Relaxed surfaces of O6Th2Lu2S7Zn6 (P-4m2)

Miller indices refer to the conventional cell with roughly a = 3.9 Å, c = 27.5 Å. A slab's termination, or an adsorbate's site, needn't be the most stable one. Unless it was free, the lattice is the bulk crystal's, which may come from another functional.

A (001) slab (4 Lu, 12 O, 14 S, 4 Th and 12 Zn atoms), relaxed in r2SCAN with the first 32 atoms held:
46
Lattice="5.5064 0 0 0 5.5064 0 0 0 43.0414" pbc="T T F"
Zn 4.13 1.377 13.057
Zn 1.377 4.13 13.057
S 0 0 14.368
S 2.753 2.753 14.368
Zn 1.377 1.377 15.68
Zn 4.13 4.13 15.68
S 2.753 0 16.99
S 0 2.753 16.99
Zn 4.13 1.377 18.298
Zn 1.377 4.13 18.298
S 0 0 19.629
S 2.753 2.753 19.629
Lu 1.377 1.377 21.566
Lu 4.13 4.13 21.566
O 2.753 0 22.522
O 0 2.753 22.522
O 0 0 22.714
O 2.753 2.753 22.714
Th 4.13 1.377 24.037
Th 1.377 4.13 24.037
O 0 0 25.456
O 2.753 0 25.456
O 0 2.753 25.456
O 2.753 2.753 25.456
Th 1.377 1.377 26.874
Th 4.13 4.13 26.874
O 0 0 28.198
O 2.753 2.753 28.198
O 2.753 0 28.389
O 0 2.753 28.389
Lu 4.13 1.377 29.346
Lu 1.377 4.13 29.346
Zn 4.13 1.377 8.868
S 2.633 2.874 9.06
S 0.12 5.386 9.06
Zn 1.377 1.377 10.412
Zn 4.13 4.13 10.412
S 2.759 0.005 11.745
S 5.501 2.748 11.745
S 2.743 2.764 31.281
S 0.01 5.496 31.281
Zn 1.377 1.377 32.634
Zn 4.13 4.13 32.634
S 2.875 0.122 33.98
S 5.384 2.631 33.98
Zn 1.377 4.13 34.15

A (1 1 10) slab (12 Lu, 36 O, 42 S, 12 Th and 36 Zn atoms), relaxed in r2SCAN:
138
Lattice="5.5064 0 0 0 38.858 0 0 0 25.8197" pbc="T T F"
S 5.505 7.453 7.826
S 0.007 11.313 7.758
S 5.333 15.283 7.843
S 5.506 3.613 7.966
O 2.625 27.083 8.006
O 0.009 19.5 8.087
O 2.916 19.46 8.078
O 5.43 23.344 8.066
S 5.5 34.831 8.142
S 5.499 38.649 8.063
Th 4.166 21.386 8.163
O 2.8 23.405 8.155
Th 4.082 25.249 8.242
Lu 3.85 28.774 8.225
S 5.458 30.961 8.209
Zn 4.466 9.405 8.348
Zn 4.468 13.251 8.303
Lu 4.278 17.75 8.314
O 5.264 27.37 8.415
Zn 4.456 5.559 8.457
Zn 4.443 1.722 8.578
Zn 4.447 32.925 8.723
Zn 4.437 36.754 8.669
Zn 1.338 7.485 9.717
Zn 1.34 11.316 9.663
S 2.672 13.234 9.743
S 2.698 9.388 9.792
Lu 1.304 26.98 9.8
Zn 1.325 3.655 9.863
S 2.69 5.561 9.909
O 2.807 17.342 9.852
Th 1.449 19.399 9.873
S 2.68 1.74 10.031
O 0.072 17.49 9.998
O 0.009 21.416 10.045
O 2.805 21.38 9.992
Th 1.373 23.326 9.982
O 5.461 25.208 10.044
Zn 1.32 34.864 10.046
Zn 1.313 38.691 9.965
Lu 1.396 15.684 10.09
S 2.675 36.781 10.12
O 2.758 25.377 10.17
Zn 1.234 31.042 10.166
S 2.668 32.945 10.177
S 2.677 29.202 10.458
S 5.479 11.305 11.622
S 5.463 7.481 11.658
Zn 4.098 9.414 11.701
S 5.451 3.673 11.815
Zn 4.088 5.59 11.817
O 0.033 15.337 11.753
Zn 4.061 1.785 11.947
O 2.787 15.469 11.883
Th 4.159 17.406 11.918
Lu 4.094 25.012 11.87
S 5.445 38.736 11.915
O 0.033 19.39 11.954
O 2.798 19.39 11.954
Th 4.16 21.351 12.042
O 2.737 23.256 11.975
S 5.444 34.925 11.99
Zn 4.069 36.832 12.032
Lu 4.137 13.688 12.066
O 5.494 23.41 12.145
S 5.449 31.157 12.129
Zn 4.042 33.033 12.113
S 5.492 27.357 12.232
Zn 4.138 29.229 12.337
Zn 1.385 7.522 13.483
S 2.739 9.394 13.588
Zn 1.289 3.718 13.707
S 2.696 5.594 13.691
O 2.741 13.341 13.674
S 2.691 1.826 13.83
O 5.49 13.495 13.845
Th 1.407 15.4 13.778
Lu 1.383 23.063 13.754
Zn 1.316 38.777 13.788
O 0.045 17.361 13.866
O 2.786 17.361 13.866
Th 1.406 19.345 13.901
O 0.034 21.282 13.937
Zn 1.308 34.966 13.873
S 2.692 36.873 13.905
Lu 1.34 11.739 13.95
Zn 1.335 31.161 14.003
S 2.698 33.078 14.005
O 2.787 21.414 14.067
Zn 1.345 27.337 14.119
S 2.726 25.445 14.197
S 2.71 29.27 14.162
S 5.43 7.548 15.361
S 5.421 3.806 15.642
O 0.004 11.374 15.65
Zn 3.987 5.709 15.654
Lu 4.149 21.067 15.73
S 5.429 38.827 15.7
Zn 4.073 1.887 15.774
O 2.708 11.543 15.776
Th 4.127 13.424 15.838
O 2.762 15.335 15.775
O 0.052 15.371 15.827
O 2.825 19.261 15.822
S 5.433 35.01 15.789
Th 4.202 17.351 15.947
S 5.443 31.189 15.911
Zn 4.066 36.917 15.855
Lu 4.057 9.771 16.02
O 0.054 19.409 15.968
S 5.451 27.363 16.028
Zn 4.078 33.095 15.956
S 5.425 23.517 16.076
Zn 4.091 29.266 16.103
Zn 4.094 25.435 16.156
Zn 1.694 3.826 17.096
Zn 1.684 -0.004 17.15
Zn 1.69 35.029 17.241
O 2.51 9.381 17.404
Zn 1.703 31.192 17.363
Lu 1.524 19 17.505
Zn 1.715 23.5 17.517
Zn 1.712 27.346 17.471
S 2.705 5.79 17.611
Lu 1.097 7.977 17.594
Th 1.329 11.502 17.578
S 2.747 1.92 17.678
O 0.047 13.346 17.665
Th 1.412 15.365 17.656
O 0.163 17.291 17.742
O 2.762 17.251 17.732
O 5.378 9.667 17.814
O 2.677 13.407 17.754
S 2.746 36.96 17.757
S 2.752 33.137 17.854
S 2.579 21.468 17.976
S 2.752 29.298 17.994
S 2.761 25.438 18.062

A (001) slab (2 Lu, 6 O, 7 S, 2 Th and 6 Zn atoms), relaxed in r2SCAN with the first 13 atoms held:
23
Lattice="3.8936 0 0 0 3.8936 0 0 0 41.1047" pbc="T T F"
S 0 0 13.071
Zn 0 1.947 14.382
S 1.947 1.947 15.694
Zn 1.947 0 17.006
S 0 0 18.317
Zn 0 1.947 19.629
S 1.947 1.947 20.939
Zn 1.947 0 22.247
S 0 0 23.578
Lu 0 1.947 25.515
O 1.947 1.947 26.471
O 0 0 26.663
Th 1.947 0 27.986
S 0 0 7.892
Zn 0 1.947 9.067
S 1.947 1.947 10.466
Zn 1.947 0 11.721
O 1.947 1.947 29.384
O 0 0 29.468
Th 0 1.947 30.821
O 1.947 1.947 32.246
O 0 0 32.285
Lu 1.947 0 33.259

A (101) slab (6 Lu, 18 O, 21 S, 6 Th and 18 Zn atoms), relaxed in r2SCAN with the first 23 atoms held:
69
Lattice="3.8936 0 0 0 27.6964 0 0 0 26.7994" pbc="T T F"
S 1.947 12.753 11.665
O 0 26.602 11.665
Zn 0 14.052 11.849
Th 1.947 0.31 11.864
O 0 1.62 12.05
S 1.947 17.947 12.402
S 0 4.674 12.484
Zn 0 19.241 12.586
Zn 1.947 5.992 12.671
S 0 9.883 13.224
O 1.947 23.424 13.18
Zn 1.947 11.181 13.408
Th 0 24.924 13.393
O 1.947 26.328 13.592
O 1.947 1.536 14.005
S 0 15.077 13.961
Lu 0 2.483 14.139
Zn 1.947 16.376 14.146
S 0 20.285 14.701
S 1.947 7.013 14.783
Zn 0 8.31 14.967
Lu 1.947 22.203 14.973
O 0 23.34 15.134
O 0 27.004 7.747
S 1.947 13.233 7.766
Th 1.947 0.735 8.034
O 0 1.929 8.219
Zn 0 14.113 8.438
S 1.947 18.443 8.499
S 0 5.2 8.674
Zn 0 19.339 9.218
S 0 10.366 9.288
Zn 1.947 6.128 9.36
Zn 1.947 11.594 9.448
O 1.947 24.2 9.36
Th 0 25.475 9.503
O 1.947 26.967 9.725
O 1.947 2.028 10.091
Lu 0 2.964 10.165
S 0 15.643 10.165
Zn 1.947 16.922 10.259
S 0 20.891 10.883
Zn 0 8.956 11
S 1.947 7.626 11.059
Lu 1.947 22.832 11.054
O 0 23.908 11.272
S 1.947 12.296 15.499
O 0 26.078 15.542
Zn 0 13.642 15.772
Th 1.947 27.341 15.823
O 0 1.066 15.919
S 1.947 17.479 16.231
S 0 4.202 16.337
Zn 1.947 5.489 16.518
Zn 0 18.817 16.548
Zn 1.947 10.503 16.761
O 1.947 22.83 17.039
S 0 9.374 17.179
Th 0 24.314 17.295
O 1.947 25.65 17.432
Zn 1.947 15.62 17.499
Lu 0 2.012 17.73
O 1.947 1.261 17.942
S 0 14.491 17.911
Zn 0 7.402 18.346
S 0 19.937 18.526
S 1.947 6.343 18.724
Lu 1.947 21.755 18.83
O 0 22.959 19.09

A (201) slab (12 Lu, 36 O, 42 S, 12 Th and 36 Zn atoms), relaxed in r2SCAN with the first 54 atoms held:
138
Lattice="3.8936 0 0 0 54.9808 0 0 0 27.2715" pbc="T T F"
O 1.947 24.288 11.486
O 0 51.97 11.5
Th 0 25.8 11.593
O 1.947 27.215 11.694
O 0 54.705 11.694
Th 1.947 1.139 11.794
O 0 2.459 11.888
O 1.947 30.141 11.902
Lu 0 31.095 11.969
S 0 5.536 12.106
Zn 1.947 6.864 12.201
S 1.947 35.659 12.293
Zn 0 36.966 12.386
S 0 10.784 12.479
Zn 1.947 12.092 12.572
S 1.947 40.891 12.665
Zn 0 42.199 12.758
S 0 16.017 12.851
Zn 1.947 17.326 12.943
S 1.947 46.123 13.036
Zn 0 47.427 13.129
S 0 21.265 13.223
Lu 1.947 23.197 13.36
O 0 24.342 13.442
O 1.947 51.641 13.428
Th 0 53.152 13.535
O 0 27.077 13.636
O 1.947 54.567 13.636
Th 1.947 28.492 13.736
O 1.947 2.513 13.844
O 0 29.812 13.83
Lu 0 3.467 13.911
S 0 32.889 14.048
Zn 1.947 34.217 14.143
S 1.947 8.031 14.235
Zn 0 9.338 14.328
S 0 38.137 14.421
Zn 1.947 39.445 14.514
S 1.947 13.263 14.607
Zn 0 14.571 14.7
S 0 43.37 14.792
Zn 1.947 44.678 14.885
S 1.947 18.495 14.978
Zn 0 19.799 15.071
S 0 48.617 15.165
Lu 1.947 50.549 15.302
O 1.947 24.013 15.37
O 0 51.694 15.383
Th 0 25.524 15.477
O 1.947 26.939 15.578
O 0 54.429 15.578
Th 1.947 0.864 15.678
O 0 2.184 15.772
O 1.947 29.865 15.785
O 0 54.825 7.763
Th 1.947 1.284 7.951
O 0 2.495 8.049
O 1.947 30.614 8.029
S 0 5.779 8.235
S 1.947 35.874 8.303
Lu 0 31.39 8.37
S 0 11.014 8.521
S 1.947 41.091 8.702
Zn 1.947 6.733 8.861
S 0 16.247 8.904
Zn 0 36.875 8.925
Zn 1.947 12.002 9.133
S 1.947 46.317 9.09
Zn 0 42.083 9.313
S 0 21.669 9.417
Zn 1.947 17.25 9.532
Lu 1.947 23.543 9.54
O 0 24.694 9.571
O 1.947 52.146 9.573
Th 0 53.418 9.631
O 0 27.59 9.737
Zn 0 47.281 9.747
O 1.947 54.932 9.74
O 1.947 2.732 9.909
Lu 0 3.666 9.92
Th 1.947 28.733 9.868
O 0 30.174 9.991
S 0 33.243 10.183
Zn 1.947 34.586 10.239
S 1.947 8.368 10.431
Zn 0 9.669 10.398
S 0 38.432 10.571
Zn 1.947 39.766 10.603
S 1.947 13.57 10.779
Zn 0 14.901 10.77
S 0 43.66 10.947
Zn 1.947 44.981 10.991
Zn 0 20.185 11.099
S 1.947 18.819 11.161
S 0 48.937 11.289
Lu 1.947 50.892 11.366
S 0 5.34 15.926
Lu 0 30.764 15.927
Zn 1.947 6.663 16.098
S 1.947 35.464 16.1
S 0 10.527 16.335
Zn 0 36.739 16.323
Zn 1.947 11.855 16.488
S 1.947 40.654 16.498
S 0 15.762 16.7
Zn 0 41.969 16.694
Zn 1.947 17.075 16.841
S 1.947 45.927 16.876
S 0 21.039 17.107
Zn 0 47.284 17.126
Lu 1.947 22.977 17.335
O 1.947 51.394 17.294
O 0 24.073 17.371
Zn 1.947 33.634 17.441
Th 0 52.912 17.441
Lu 0 3.303 17.516
O 0 26.705 17.549
O 1.947 54.266 17.461
O 0 29.37 17.648
O 1.947 2.588 17.739
Zn 0 8.74 17.729
Th 1.947 28.187 17.663
S 0 32.609 17.919
Zn 1.947 38.868 17.907
Zn 0 13.968 18.093
S 1.947 7.656 18.197
Zn 1.947 44.128 18.248
Zn 0 19.179 18.399
S 0 37.806 18.373
S 1.947 12.9 18.556
S 0 43.047 18.728
S 1.947 18.133 18.912
S 0 48.617 18.954
Lu 1.947 50.463 19.157
O 1.947 23.968 19.262
Th 0 25.3 19.304
O 0 51.667 19.335
O 1.947 26.692 19.492

A (100) slab (12 Lu, 36 O, 42 S, 12 Th and 36 Zn atoms), relaxed in r2SCAN:
138
Lattice="3.8936 0 0 0 54.8428 0 0 0 27.3008" pbc="T T F"
O 0 54.682 7.542
Th 1.947 1.287 7.632
O 0 2.51 7.621
S 0 5.851 7.654
S 0 11.207 7.704
S 0 16.509 7.849
O 0 24.922 7.923
Lu 1.947 23.703 8.014
S 0 21.863 8.088
Zn 1.947 6.841 8.244
Zn 1.947 12.217 8.286
Zn 1.947 17.519 8.445
Lu 0 3.793 9.406
O 1.947 0.073 9.505
O 1.947 2.856 9.473
S 1.947 46.218 9.529
O 1.947 52.12 9.538
Th 0 53.405 9.497
Zn 0 9.887 9.602
S 1.947 8.578 9.711
S 1.947 40.929 9.692
S 1.947 13.896 9.83
Zn 0 15.22 9.761
Zn 0 20.498 9.887
O 1.947 24.478 9.949
Th 0 26.009 9.893
O 1.947 27.336 9.937
S 1.947 35.69 9.857
S 1.947 19.162 10.009
O 1.947 30.687 10.012
Zn 0 47.242 10.1
Zn 0 41.974 10.212
Lu 0 31.424 10.329
Zn 0 36.748 10.382
O 0 2.711 11.442
Lu 1.947 51.018 11.407
O 0 54.799 11.442
Th 1.947 1.392 11.497
S 0 5.803 11.466
Zn 1.947 45.031 11.519
S 0 49.054 11.463
O 0 52.097 11.48
Zn 1.947 7.129 11.57
S 0 11.193 11.588
Zn 1.947 12.507 11.711
Zn 1.947 39.791 11.705
S 0 43.721 11.666
S 0 16.45 11.787
Th 1.947 28.776 11.782
Zn 1.947 17.787 11.89
Lu 1.947 23.557 11.905
O 0 24.74 11.877
O 0 27.466 11.887
Zn 1.947 34.636 11.93
S 0 38.469 11.859
S 0 21.657 11.982
O 0 30.169 11.952
S 0 33.318 12.076
Lu 0 3.839 13.339
O 1.947 2.91 13.413
Zn 0 9.82 13.432
S 1.947 46.413 13.42
Zn 0 47.741 13.445
O 1.947 51.93 13.426
Th 0 53.418 13.449
O 1.947 0.009 13.468
S 1.947 8.512 13.455
Zn 0 15.067 13.634
S 1.947 41.158 13.624
S 1.947 13.737 13.677
Zn 0 42.488 13.667
O 1.947 27.43 13.833
S 1.947 35.933 13.846
S 1.947 18.992 13.88
Zn 0 20.319 13.855
O 1.947 24.509 13.875
Th 0 25.996 13.852
O 1.947 30.332 13.888
Zn 0 37.241 13.869
Lu 0 31.26 13.962
S 0 5.896 15.225
O 0 2.748 15.349
S 0 49.078 15.319
O 0 0.045 15.414
Zn 1.947 7.215 15.371
S 0 11.048 15.442
Zn 1.947 45.208 15.411
Lu 1.947 50.979 15.396
O 0 52.162 15.424
Th 1.947 1.355 15.519
S 0 43.871 15.514
Zn 1.947 12.369 15.596
S 0 16.3 15.634
Zn 1.947 39.928 15.59
Zn 1.947 34.55 15.731
S 0 38.615 15.713
Zn 1.947 17.61 15.782
S 0 21.633 15.838
O 0 24.675 15.821
Th 1.947 28.813 15.804
S 0 33.224 15.835
Lu 1.947 23.597 15.894
O 0 27.378 15.859
O 0 30.133 15.859
Zn 0 9.327 16.919
Lu 0 4.003 16.971
Zn 0 14.553 17.088
Zn 0 19.821 17.201
O 1.947 3.266 17.289
S 1.947 46.583 17.292
S 1.947 8.269 17.443
Zn 0 47.92 17.413
O 1.947 51.899 17.352
Th 0 53.43 17.407
O 1.947 54.758 17.364
S 1.947 41.317 17.47
Zn 0 42.641 17.539
S 1.947 13.508 17.608
S 1.947 36 17.59
Zn 0 37.308 17.699
S 1.947 18.797 17.771
O 1.947 24.699 17.763
Th 0 25.983 17.804
O 1.947 27.494 17.796
O 1.947 30.278 17.827
Lu 0 31.214 17.894
Zn 1.947 44.941 18.856
Zn 1.947 39.639 19.015
Zn 1.947 34.262 19.057
S 0 49.284 19.213
Lu 1.947 51.124 19.287
O 0 52.343 19.378
S 0 43.93 19.452
S 0 33.273 19.647
S 0 38.629 19.597
Th 1.947 28.709 19.669
O 0 29.931 19.679
O 0 27.261 19.759
